Relaxed structures from a DFT study of C on Si's site near the interface of SiO2 on the polar faces of 4H-SiC

They can include metastable forms and reference structures, such as a clean host or a free molecule. Learned potentials proposed many of the starting structures, and made any amorphous part.

A periodic cell (C92H8O63Si119, charge -2), relaxed in r2SCAN:
282
Lattice="11.0972 0 0 -0.4268 11.089 0 -0.8096 0.6209 25.9901" pbc="T T T"
C 4.032 4.591 0.493
C 4.923 1.628 0.644
C 5.998 6.824 0.625
C 3.139 7.639 0.617
C 7.957 0.999 0.742
C 10.828 0.098 0.797
C 1.86 2.373 0.767
C 9.982 3.092 0.805
C 7.021 3.894 0.777
C 0.958 5.319 0.758
C 0.214 8.305 0.799
C 8.29 8.845 0.807
C 5.287 9.801 0.792
C 2.308 10.57 0.76
C 9.156 6.218 0.948
Si 2.756 5.855 1.14
Si 3.607 2.892 1.219
Si 5.736 5.184 1.248
Si 6.599 2.167 1.332
Si 4.894 8.036 1.291
Si 1.899 8.824 1.335
Si 7.042 10.227 1.274
Si 1.433 0.653 1.379
Si 0.59 3.591 1.38
Si 8.694 4.404 1.406
Si 9.958 9.406 1.425
Si 4.033 11.034 1.352
Si 9.624 1.367 1.498
Si -0.215 6.634 1.474
C 8.577 7.535 1.672
C 2.764 5.847 3.117
C 7.931 7.344 3.109
C 6.599 2.154 3.229
C 3.623 2.9 3.158
C 5.733 5.113 3.174
C 4.879 8.075 3.2
C 1.916 8.816 3.236
C 7.045 10.309 3.19
C 4.04 11.042 3.238
C 1.478 0.678 3.266
C 9.6 1.404 3.337
C 0.623 3.614 3.266
C 8.74 4.372 3.272
C -0.181 6.575 3.318
C 10.029 9.567 3.297
Si 6.181 0.427 3.838
Si 3.193 1.186 3.841
Si 5.319 3.401 3.812
Si 2.348 4.135 3.802
Si 7.444 5.645 3.777
Si 4.466 6.346 3.789
Si 1.52 7.078 3.845
Si 9.597 7.824 3.794
Si 6.619 8.542 3.756
Si 3.624 9.305 3.841
Si 0.214 1.902 3.91
Si 8.3 2.651 3.873
Si 10.457 4.861 3.883
Si 0.632 10.04 3.88
Si 8.74 10.759 3.891
C 6.182 0.422 5.745
C 5.326 3.39 5.733
C 2.354 4.133 5.73
C 7.459 5.623 5.708
C 4.467 6.348 5.716
C 6.617 8.56 5.698
C 3.198 1.181 5.758
C 0.211 1.904 5.796
C 8.305 2.643 5.767
C 10.456 4.859 5.772
C 1.517 7.083 5.753
C 9.612 7.82 5.754
C 3.627 9.31 5.753
C 0.645 10.04 5.784
C 8.735 10.765 5.782
Si 8.735 4.38 6.343
Si 5.75 5.126 6.327
Si -0.205 6.597 6.35
Si 7.897 7.342 6.328
Si 4.91 8.07 6.336
Si 1.495 0.677 6.393
Si 9.587 1.404 6.373
Si 6.596 2.145 6.357
Si 3.627 2.903 6.368
Si 0.65 3.638 6.367
Si 2.781 5.852 6.365
Si 1.929 8.806 6.378
Si 10.026 9.531 6.377
Si 7.028 10.274 6.365
Si 4.051 11.031 6.371
C 8.74 4.369 8.241
C 5.743 5.12 8.232
C -0.197 6.59 8.246
C 7.878 7.342 8.228
C 1.492 0.681 8.295
C 9.588 1.401 8.258
C 6.592 2.135 8.256
C 3.626 2.894 8.283
C 0.656 3.637 8.259
C 2.775 5.849 8.279
C 4.903 8.071 8.255
C 1.923 8.806 8.283
C 10.025 9.546 8.282
C 7.024 10.284 8.278
C 4.047 11.028 8.284
Si 10.048 3.118 8.839
Si 7.005 3.867 8.825
Si 9.175 6.125 8.814
Si 7.884 0.923 8.9
Si 4.894 1.659 8.927
Si 1.922 2.411 8.916
Si 4.05 4.618 8.903
Si 1.066 5.356 8.9
Si 6.181 6.84 8.87
Si 3.205 7.574 8.903
Si 0.21 8.31 8.891
Si 8.31 9.053 8.889
Si 5.321 9.789 8.907
Si 2.344 10.531 8.908
Si -0.653 11.274 8.899
C 10.059 3.103 10.711
C 6.994 3.855 10.687
C 9.172 6.126 10.675
C 7.887 0.928 10.825
C 1.918 2.416 10.834
C 4.05 4.616 10.824
C 1.062 5.349 10.822
C 6.176 6.836 10.783
C 3.204 7.574 10.823
C 0.204 8.303 10.794
C 8.305 9.053 10.798
C 5.319 9.79 10.826
C 2.336 10.532 10.808
C -0.658 11.282 10.803
C 4.889 1.656 10.869
Si 8.741 4.363 11.1
Si 1.481 0.683 11.41
Si 9.596 1.432 11.447
Si 6.615 2.17 11.445
Si 5.781 5.099 11.386
Si -0.248 6.568 11.393
Si 7.891 7.306 11.382
Si 1.907 8.806 11.417
Si 10.023 9.55 11.394
Si 7.029 10.286 11.438
Si 3.611 2.908 11.495
Si 0.613 3.628 11.452
Si 2.775 5.849 11.45
Si 4.911 8.065 11.458
Si 4.031 11.004 11.476
C 8.745 4.344 12.829
C 1.483 0.682 13.275
C 5.822 5.085 13.276
C -0.278 6.539 13.303
C 7.908 7.276 13.288
C 1.885 8.801 13.3
C 10.023 9.564 13.273
C 7.026 10.285 13.337
C 9.59 1.457 13.44
C 6.626 2.181 13.389
C 0.571 3.629 13.417
C 2.79 5.862 13.366
C 4.925 8.058 13.413
C 4.025 10.984 13.408
C 3.589 2.925 13.47
Si 7.643 5.444 13.802
Si 8.362 2.884 13.886
Si 10.202 4.798 13.855
Si 4.559 6.301 13.928
Si 1.427 7.077 13.899
Si 9.603 7.82 13.85
Si 0.625 10.049 13.892
Si 8.735 10.781 13.937
Si 6.173 0.433 13.972
Si 3.168 1.151 13.97
Si 0.231 1.877 14.003
Si 5.354 3.416 13.966
Si 2.252 4.199 14.046
Si 6.668 8.53 13.966
Si 3.563 9.218 14.039
C 8.725 4.412 15.156
H 1.268 7.151 15.347
O 9.543 7.948 15.485
O 0.678 10.214 15.544
O 6.046 0.446 15.592
O 2.961 1.031 15.606
O 5.512 3.622 15.604
O 4.789 6.161 15.564
O 6.991 8.563 15.604
O 8.738 10.52 15.575
O 0.431 1.659 15.671
O 1.991 4.481 15.668
O 3.331 8.94 15.662
Si 8.489 9.006 16.137
Si 1.536 0.546 16.237
H 8.705 4.451 16.242
Si 5.18 4.909 16.529
H 10.363 1.725 17.121
Si 2.392 5.124 17.11
O 2.439 6.742 17.109
Si 3.077 8.24 17.121
Si 6.199 0.74 17.159
O 7.417 1.783 17.34
O 3.873 4.56 17.416
O 6.265 5.275 17.665
O 8.754 8.942 17.705
O 4.857 1.423 17.779
O 4.537 8.168 17.798
O 1.23 11.497 17.84
O 6.076 10.39 17.857
O 9.976 1.492 17.976
O 2.088 9.1 18.074
O 1.489 4.571 18.332
Si 8.573 2.13 18.418
O 8.706 3.753 18.538
Si 5.575 9.06 18.645
O 8.936 6.46 18.704
Si 8.388 7.972 18.943
O 6.775 8.056 19.045
Si 1.481 10.318 18.962
Si 4.533 2.197 19.177
O 2.975 2.607 19.304
Si 5.866 5.022 19.26
O 5.481 3.464 19.407
Si 8.686 5.06 19.502
Si 1.852 3.704 19.676
H 4.808 5.911 19.729
O 0.062 10.009 19.657
O 8.113 1.427 19.801
O 4.854 9.56 19.982
O 7.207 5.221 20.142
O 0.491 2.986 20.189
O 2.51 10.649 20.188
O 4.943 1.159 20.334
O 9.051 8.572 20.268
O 9.778 4.849 20.66
Si 4.063 10.749 20.72
Si 10.087 9.678 20.83
O 2.376 4.662 20.893
Si 8.632 1.134 21.309
Si -0.546 3.574 21.312
O 9.237 10.971 21.296
O 9.484 2.453 21.727
O 0.937 6.653 21.795
O -0.246 9.015 22.081
O 7.334 0.879 22.246
Si 1.593 5.229 22.219
O 4.544 10.62 22.253
O 0.377 4.162 22.514
Si 0.125 7.626 22.814
Si 5.63 11.459 23.154
O 9.853 6.861 23.267
O 2.477 5.473 23.532
O 5.194 1.519 23.852
O 1.105 7.905 24.058
O 4.088 3.673 24.191
O 8.749 4.533 24.167
O 5.03 5.971 24.246
O 3.878 8.173 24.184
O 6.599 8.218 24.218
O 9.708 2.041 24.342
O 2.319 10.112 24.312
O -0.053 11.267 24.346
O 2.597 1.574 24.363
O 8.663 10.343 24.42
O 6.18 10.62 24.396
Si 3.664 5.151 24.616
Si 9.458 5.979 24.572
Si 4.052 2.19 24.759
Si 5.249 7.489 24.842
Si 2.421 8.557 24.764
Si 7.291 9.538 24.927
Si 1.455 11.319 24.912
Si 9.576 11.622 24.939
Si 8.76 3.156 25.077
O 7.414 2.156 25.335
O -0.195 5.75 25.318
O 8.426 6.891 25.459
H 0.969 3.005 25.662
H 6.262 4.519 25.672
H -0.602 8.882 25.696
H 4.456 10.435 25.69

A periodic cell (C92H8O63Si119, charge -1, net moment 1 μB), relaxed in r2SCAN:
282
Lattice="11.0972 0 0 -0.4268 11.089 0 -0.8096 0.6209 25.9901" pbc="T T T"
C 4.031 4.602 0.491
C 4.924 1.631 0.643
C 6.029 6.833 0.639
C 3.14 7.637 0.616
C 7.958 1.003 0.735
C 0.942 5.319 0.745
C 10.828 0.122 0.779
C 1.861 2.382 0.761
C 9.98 3.098 0.799
C 7.023 3.897 0.772
C 0.195 8.309 0.816
C 8.3 8.824 0.809
C 5.292 9.8 0.784
C 2.308 10.569 0.754
C 9.119 6.242 0.949
Si 2.75 5.857 1.143
Si 3.611 2.896 1.22
Si 6.597 2.168 1.332
Si 5.73 5.176 1.252
Si 4.888 8.043 1.295
Si 1.9 8.825 1.337
Si 7.039 10.237 1.273
Si 4.035 11.036 1.35
Si 1.446 0.662 1.377
Si 0.588 3.591 1.381
Si 8.695 4.396 1.409
Si 9.981 9.485 1.394
Si 9.617 1.382 1.497
Si -0.215 6.624 1.47
C 8.258 7.423 1.529
C 2.76 5.846 3.115
C 7.955 7.343 3.065
C 6.601 2.154 3.225
C 3.624 2.901 3.155
C 5.737 5.117 3.172
C 4.885 8.072 3.197
C 1.92 8.814 3.232
C 7.046 10.311 3.184
C 4.042 11.04 3.233
C 1.476 0.676 3.261
C 9.604 1.398 3.332
C 0.623 3.616 3.262
C 8.743 4.364 3.271
C -0.193 6.584 3.313
C 10.025 9.539 3.273
Si 6.18 0.428 3.841
Si 3.195 1.185 3.844
Si 5.321 3.399 3.817
Si 2.35 4.133 3.807
Si 7.45 5.632 3.782
Si 4.465 6.345 3.794
Si 1.522 7.079 3.848
Si 6.621 8.549 3.757
Si 3.628 9.306 3.846
Si 0.216 1.902 3.913
Si 8.301 2.643 3.88
Si 10.456 4.856 3.887
Si 9.606 7.819 3.873
Si 0.637 10.035 3.877
Si 8.739 10.755 3.888
C 6.183 0.42 5.742
C 5.327 3.388 5.731
C 2.354 4.131 5.728
C 7.459 5.623 5.704
C 4.465 6.346 5.713
C 1.513 7.08 5.75
C 6.618 8.556 5.691
C 3.197 1.179 5.755
C 0.212 1.903 5.793
C 8.306 2.64 5.766
C 10.457 4.857 5.769
C 9.603 7.816 5.767
C 3.626 9.308 5.751
C 0.64 10.037 5.777
C 8.738 10.762 5.774
Si 8.736 4.376 6.349
Si 5.748 5.123 6.331
Si 7.884 7.336 6.344
Si 4.907 8.068 6.34
Si 1.496 0.675 6.396
Si 9.588 1.403 6.377
Si 6.595 2.143 6.363
Si 3.627 2.9 6.372
Si 0.652 3.635 6.373
Si 2.78 5.849 6.371
Si -0.2 6.588 6.362
Si 1.927 8.805 6.382
Si 10.026 9.539 6.39
Si 7.029 10.274 6.368
Si 4.051 11.03 6.376
C 8.739 4.368 8.239
C 5.743 5.119 8.23
C -0.199 6.589 8.246
C 7.876 7.339 8.23
C 1.492 0.678 8.292
C 9.588 1.398 8.255
C 6.592 2.132 8.254
C 3.626 2.892 8.281
C 0.656 3.635 8.258
C 2.774 5.847 8.277
C 4.904 8.07 8.252
C 1.922 8.804 8.279
C 10.024 9.543 8.281
C 7.025 10.281 8.274
C 4.047 11.027 8.282
Si 10.048 3.115 8.843
Si 7.004 3.865 8.828
Si 9.174 6.121 8.82
Si 7.884 0.921 8.904
Si 4.894 1.657 8.931
Si 1.922 2.408 8.919
Si 4.049 4.615 8.907
Si 1.066 5.353 8.905
Si 6.178 6.837 8.877
Si 3.205 7.572 8.907
Si 0.211 8.308 8.897
Si 8.308 9.052 8.895
Si 5.321 9.788 8.911
Si 2.344 10.53 8.912
Si -0.652 11.274 8.904
C 10.059 3.102 10.71
C 6.994 3.854 10.686
C 9.171 6.125 10.675
C 7.887 0.926 10.824
C 1.917 2.415 10.832
C 4.049 4.614 10.823
C 1.062 5.348 10.822
C 6.176 6.834 10.783
C 3.204 7.573 10.821
C 0.204 8.302 10.794
C 8.305 9.051 10.798
C 5.319 9.788 10.825
C 2.337 10.53 10.806
C -0.658 11.28 10.802
C 4.889 1.655 10.868
Si 8.741 4.36 11.104
Si 1.482 0.681 11.413
Si 6.615 2.168 11.449
Si 5.781 5.097 11.389
Si -0.248 6.567 11.397
Si 7.891 7.304 11.387
Si 1.907 8.804 11.42
Si 10.023 9.549 11.398
Si 7.028 10.284 11.441
Si 9.595 1.431 11.451
Si 3.611 2.906 11.499
Si 0.613 3.626 11.456
Si 2.775 5.848 11.454
Si 4.911 8.064 11.462
Si 4.031 11.002 11.479
C 8.745 4.343 12.831
C 1.483 0.681 13.275
C 5.822 5.083 13.276
C -0.278 6.537 13.304
C 7.908 7.275 13.289
C 1.886 8.8 13.3
C 10.024 9.563 13.273
C 7.026 10.284 13.337
C 9.591 1.456 13.439
C 6.627 2.179 13.389
C 0.571 3.628 13.416
C 2.79 5.861 13.365
C 4.926 8.056 13.413
C 4.026 10.983 13.407
C 3.59 2.924 13.468
Si 7.643 5.442 13.805
Si 8.362 2.882 13.888
Si 10.202 4.796 13.858
Si 4.56 6.3 13.931
Si 1.428 7.075 13.902
Si 9.603 7.819 13.853
Si 0.625 10.048 13.895
Si 8.735 10.78 13.939
Si 6.173 0.432 13.974
Si 3.169 1.15 13.971
Si 0.232 1.876 14.005
Si 5.354 3.415 13.968
Si 2.252 4.198 14.048
Si 6.668 8.529 13.969
Si 3.563 9.217 14.041
C 8.725 4.411 15.157
H 1.269 7.149 15.35
O 9.544 7.949 15.487
O 0.68 10.214 15.544
O 6.044 0.446 15.592
O 2.963 1.031 15.606
O 5.513 3.621 15.604
O 4.791 6.16 15.564
O 6.992 8.564 15.605
O 8.739 10.52 15.574
O 0.432 1.658 15.67
O 1.992 4.481 15.667
O 3.333 8.937 15.663
Si 8.49 9.008 16.14
Si 1.538 0.546 16.238
H 8.705 4.45 16.244
Si 5.181 4.907 16.531
H 10.37 1.726 17.127
Si 2.393 5.124 17.11
O 2.441 6.742 17.109
Si 3.079 8.239 17.123
Si 6.201 0.741 17.16
O 7.421 1.783 17.335
O 3.874 4.557 17.417
O 6.267 5.273 17.666
O 8.758 8.946 17.707
O 4.863 1.427 17.784
O 4.538 8.169 17.801
O 1.233 11.499 17.84
O 6.078 10.391 17.858
O 9.98 1.494 17.982
O 2.09 9.1 18.075
O 1.49 4.569 18.333
Si 8.575 2.133 18.414
O 8.707 3.755 18.538
Si 5.578 9.06 18.645
O 8.941 6.463 18.703
Si 8.391 7.974 18.943
O 6.779 8.057 19.046
Si 1.485 10.319 18.96
Si 4.538 2.2 19.181
O 2.979 2.605 19.311
Si 5.868 5.026 19.262
O 5.481 3.468 19.417
Si 8.687 5.063 19.499
Si 1.855 3.701 19.673
H 4.811 5.917 19.729
O 0.067 10.015 19.66
O 8.112 1.429 19.799
O 4.863 9.559 19.988
O 7.21 5.226 20.144
O 0.495 2.986 20.194
O 2.515 10.649 20.189
O 4.949 1.161 20.34
O 9.055 8.573 20.271
O 9.779 4.854 20.661
Si 4.067 10.75 20.715
Si 10.088 9.684 20.825
O 2.377 4.664 20.894
Si 8.635 1.138 21.301
Si -0.546 3.578 21.307
O 9.238 10.974 21.302
O 9.485 2.456 21.729
O 0.941 6.661 21.798
O -0.246 9.026 22.086
Si 1.591 5.23 22.211
O 7.343 0.881 22.253
O 4.545 10.621 22.256
O 0.372 4.17 22.516
Si 0.126 7.636 22.806
Si 5.635 11.461 23.145
O 9.853 6.872 23.27
O 2.477 5.478 23.53
O 5.206 1.516 23.865
O 1.099 7.908 24.065
O 4.097 3.677 24.196
O 8.736 4.542 24.166
O 3.885 8.174 24.202
O 6.615 8.213 24.231
O 9.718 2.06 24.336
O 5.035 5.974 24.259
O 2.328 10.113 24.312
O -0.045 11.275 24.34
O 2.602 1.58 24.363
O 8.676 10.35 24.426
O 6.186 10.62 24.396
Si 3.661 5.153 24.606
Si 9.463 5.979 24.561
Si 4.059 2.192 24.755
Si 5.258 7.491 24.836
Si 2.418 8.558 24.759
Si 7.302 9.548 24.911
Si 1.464 11.322 24.902
Si 9.585 11.641 24.913
Si 8.757 3.164 25.067
O 7.421 2.152 25.332
O -0.191 5.736 25.31
O 8.449 6.894 25.471
H 0.974 3.013 25.655
H 6.262 4.52 25.668
H -0.635 8.873 25.712
H 4.458 10.434 25.682

A periodic cell (C92H8O63Si119), relaxed in r2SCAN:
282
Lattice="11.0972 0 0 -0.4268 11.089 0 -0.8096 0.6209 25.9901" pbc="T T T"
C 4.071 4.668 0.51
C 4.928 1.637 0.645
C 3.204 7.622 0.641
C 7.965 1.012 0.726
C 0.913 5.329 0.738
C 10.825 0.109 0.77
C 1.877 2.397 0.752
C 9.988 3.092 0.791
C 7.029 3.878 0.779
C 6.366 6.906 0.764
C 0.2 8.299 0.8
C 8.243 8.824 0.765
C 5.303 9.816 0.782
C 2.316 10.565 0.752
C 9.034 6.223 0.91
Si 3.629 2.911 1.233
Si 2.736 5.867 1.173
Si 6.598 2.158 1.342
Si 5.779 5.156 1.3
Si 4.937 8.078 1.335
Si 1.914 8.821 1.344
Si 7.042 10.265 1.268
Si 1.451 0.663 1.375
Si 0.59 3.593 1.381
Si 8.701 4.369 1.409
C 7.868 7.319 1.358
Si 9.965 9.467 1.376
Si 4.033 11.043 1.357
Si 9.622 1.38 1.494
Si -0.278 6.627 1.454
C 7.877 7.32 3.028
C 2.748 5.845 3.124
C 6.596 2.149 3.229
C 3.621 2.902 3.158
C 5.729 5.111 3.19
C 4.883 8.072 3.211
C 1.911 8.808 3.229
C 7.039 10.312 3.18
C 4.036 11.037 3.235
C 1.469 0.672 3.254
C 9.601 1.393 3.326
C 0.618 3.613 3.258
C 8.735 4.355 3.268
C -0.217 6.578 3.294
C 10.006 9.525 3.252
Si 5.313 3.387 3.834
Si 2.341 4.128 3.818
Si 7.442 5.615 3.803
Si 4.45 6.342 3.814
Si 1.499 7.077 3.849
Si 9.566 7.804 3.838
Si 6.609 8.559 3.78
Si 6.173 0.427 3.851
Si 3.187 1.181 3.85
Si 0.211 1.899 3.915
Si 8.297 2.634 3.888
Si 10.446 4.848 3.888
Si 3.613 9.308 3.858
Si 0.623 10.028 3.873
Si 8.73 10.752 3.887
C 6.174 0.416 5.745
C 5.317 3.382 5.736
C 2.345 4.127 5.73
C 7.447 5.615 5.71
C 4.454 6.344 5.718
C 1.495 7.077 5.744
C 9.572 7.807 5.736
C 6.605 8.557 5.697
C 3.187 1.174 5.754
C 0.203 1.899 5.79
C 8.298 2.635 5.766
C 10.447 4.851 5.764
C 3.613 9.305 5.752
C 0.625 10.031 5.768
C 8.728 10.76 5.767
Si 5.736 5.117 6.344
Si 1.484 0.67 6.399
Si 9.581 1.399 6.382
Si 6.588 2.138 6.373
Si 3.616 2.895 6.382
Si 0.642 3.631 6.378
Si 8.728 4.37 6.357
Si 2.764 5.847 6.377
Si -0.219 6.583 6.356
Si 7.867 7.331 6.352
Si 4.894 8.067 6.353
Si 1.912 8.801 6.385
Si 10.01 9.531 6.383
Si 7.021 10.274 6.377
Si 4.041 11.027 6.385
C 8.731 4.364 8.238
C 5.733 5.116 8.232
C -0.212 6.589 8.237
C 7.866 7.336 8.23
C 1.483 0.674 8.289
C 9.58 1.395 8.254
C 6.584 2.129 8.257
C 3.617 2.889 8.282
C 0.647 3.632 8.256
C 2.763 5.846 8.276
C 4.894 8.068 8.254
C 1.912 8.802 8.276
C 10.014 9.536 8.272
C 7.018 10.279 8.275
C 4.039 11.024 8.283
Si 10.04 3.111 8.847
Si 6.996 3.862 8.834
Si 9.165 6.119 8.823
Si 7.877 0.919 8.911
Si 4.886 1.655 8.938
Si 1.913 2.405 8.924
Si 4.039 4.613 8.913
Si 1.055 5.352 8.907
Si 6.169 6.835 8.884
Si 3.195 7.571 8.912
Si 0.201 8.305 8.898
Si 8.3 9.049 8.899
Si 5.313 9.787 8.917
Si 2.336 10.527 8.916
Si -0.661 11.268 8.905
C 10.053 3.099 10.711
C 6.988 3.852 10.687
C 9.165 6.123 10.674
C 7.881 0.925 10.825
C 1.911 2.413 10.832
C 4.042 4.613 10.823
C 1.054 5.348 10.819
C 6.17 6.833 10.784
C 3.198 7.572 10.821
C 0.197 8.3 10.791
C 8.3 9.049 10.797
C 5.314 9.787 10.825
C 2.331 10.528 10.806
C -0.664 11.277 10.799
C 4.883 1.654 10.869
Si 8.735 4.359 11.108
Si 1.476 0.679 11.415
Si 5.775 5.096 11.393
Si -0.254 6.566 11.401
Si 7.885 7.303 11.392
Si 1.901 8.803 11.424
Si 10.017 9.547 11.402
Si 7.024 10.283 11.446
Si 9.59 1.429 11.455
Si 6.609 2.167 11.453
Si 3.605 2.905 11.503
Si 0.607 3.626 11.46
Si 2.768 5.848 11.457
Si 4.906 8.063 11.467
Si 4.026 11.001 11.484
C 8.742 4.343 12.833
C 1.48 0.68 13.274
C 5.819 5.083 13.276
C -0.281 6.537 13.305
C 7.904 7.275 13.291
C 1.883 8.799 13.301
C 10.021 9.562 13.274
C 7.024 10.283 13.338
C 9.588 1.455 13.438
C 6.623 2.179 13.388
C 0.568 3.629 13.418
C 2.787 5.862 13.366
C 4.923 8.057 13.413
C 4.024 10.983 13.409
C 3.586 2.924 13.469
Si 7.639 5.442 13.808
Si 8.359 2.882 13.89
Si 10.198 4.796 13.861
Si 4.558 6.301 13.932
Si 1.425 7.076 13.906
Si 9.6 7.819 13.857
Si 0.622 10.048 13.897
Si 8.733 10.78 13.941
Si 6.172 0.433 13.977
Si 3.167 1.15 13.972
Si 0.229 1.876 14.005
Si 5.352 3.415 13.97
Si 6.666 8.53 13.974
Si 3.561 9.218 14.044
Si 2.25 4.199 14.053
C 8.721 4.41 15.159
H 1.266 7.148 15.353
O 9.543 7.95 15.489
O 0.679 10.215 15.546
O 6.058 0.45 15.595
O 2.962 1.033 15.605
O 5.515 3.623 15.604
O 4.794 6.163 15.564
O 6.993 8.567 15.609
O 8.739 10.523 15.575
O 0.432 1.66 15.669
O 1.998 4.484 15.672
O 3.336 8.942 15.664
Si 8.492 9.011 16.145
Si 1.538 0.548 16.238
H 8.701 4.45 16.245
Si 5.19 4.912 16.532
H 10.385 1.733 17.119
Si 2.404 5.132 17.112
O 2.451 6.749 17.11
Si 3.09 8.246 17.126
Si 6.217 0.749 17.162
O 7.434 1.795 17.343
O 3.885 4.564 17.421
O 6.282 5.281 17.661
O 8.768 8.957 17.712
O 4.875 1.435 17.779
O 4.552 8.18 17.802
O 1.236 11.506 17.84
O 6.093 10.403 17.868
O 9.999 1.508 17.977
O 2.102 9.107 18.081
O 1.506 4.58 18.341
Si 8.596 2.149 18.411
O 8.734 3.77 18.544
Si 5.593 9.068 18.648
O 8.964 6.479 18.718
Si 8.407 7.988 18.952
Si 1.496 10.329 18.958
O 6.794 8.068 19.058
Si 4.559 2.212 19.174
O 2.999 2.612 19.317
Si 5.888 5.037 19.257
O 5.503 3.478 19.415
Si 8.708 5.077 19.505
Si 1.881 3.713 19.675
H 4.832 5.926 19.728
O 0.084 10.023 19.672
O 8.144 1.451 19.804
O 4.877 9.564 19.994
O 7.229 5.235 20.145
O 0.524 3.003 20.212
O 2.528 10.667 20.185
O 4.976 1.172 20.333
O 9.07 8.589 20.285
O 9.797 4.869 20.676
Si 4.079 10.765 20.7
Si -0.991 9.697 20.835
O 2.414 4.676 20.896
Si 8.666 1.16 21.301
Si -0.518 3.599 21.318
O 9.26 10.988 21.324
O 9.519 2.472 21.748
O 0.987 6.686 21.801
O -0.222 9.044 22.104
Si 1.633 5.252 22.205
O 7.365 0.91 22.253
O 4.546 10.647 22.251
O 0.408 4.202 22.527
Si 0.167 7.653 22.808
Si 5.641 11.496 23.115
O 9.895 6.884 23.276
O 2.542 5.526 23.518
O 5.226 1.552 23.857
O 8.761 4.526 24.14
O 1.159 7.91 24.072
O 4.111 3.705 24.231
O 6.697 8.235 24.201
O 9.756 2.068 24.339
O 2.383 10.108 24.334
O -0.013 11.264 24.338
O 2.624 1.581 24.36
O 5.102 5.991 24.352
O 3.98 8.181 24.351
O 8.7 10.375 24.405
O 6.179 10.636 24.368
Si 9.488 5.958 24.534
Si 3.69 5.187 24.618
Si 4.075 2.205 24.753
Si 2.464 8.557 24.787
Si 5.393 7.51 24.857
Si 7.323 9.607 24.872
Si 1.495 11.319 24.898
Si 9.619 11.651 24.903
Si 8.774 3.159 25.055
O 7.437 2.15 25.326
O -0.174 5.724 25.303
O 8.445 6.84 25.445
H 0.989 3.026 25.646
H 6.26 4.502 25.676
H -0.64 8.865 25.696
H 4.466 10.439 25.681
